Relaxed surfaces of AgHInScO4 (P21/m)

Miller indices refer to the conventional cell with roughly a = 5.6 Å, b = 3.2 Å, c = 11.0 Å, beta = 80.3°. A slab's termination, or an adsorbate's site, needn't be the most stable one. Unless it was free, the lattice is the bulk crystal's, which may come from another functional.

A (001) slab (2 Ag, 2 H, 2 In, 8 O and 2 Sc atoms), relaxed in r2SCAN:
16
Lattice="3.2514 0 0 0 5.6545 0 0 0 25.3921" pbc="T T F"
H 0.813 3.115 7.506
O 0.813 3.323 8.444
O 2.439 0.509 8.585
Sc 0.813 5.302 9.471
In 2.439 2.338 9.661
O 2.439 4.267 10.522
O 0.813 1.403 10.707
Ag 2.439 4.256 12.602
Ag 0.813 1.399 12.79
O 2.439 4.252 14.685
O 0.813 1.387 14.87
In 0.813 3.317 15.731
Sc 2.439 0.353 15.921
O 0.813 5.145 16.807
O 2.439 2.331 16.948
H 2.439 2.539 17.886
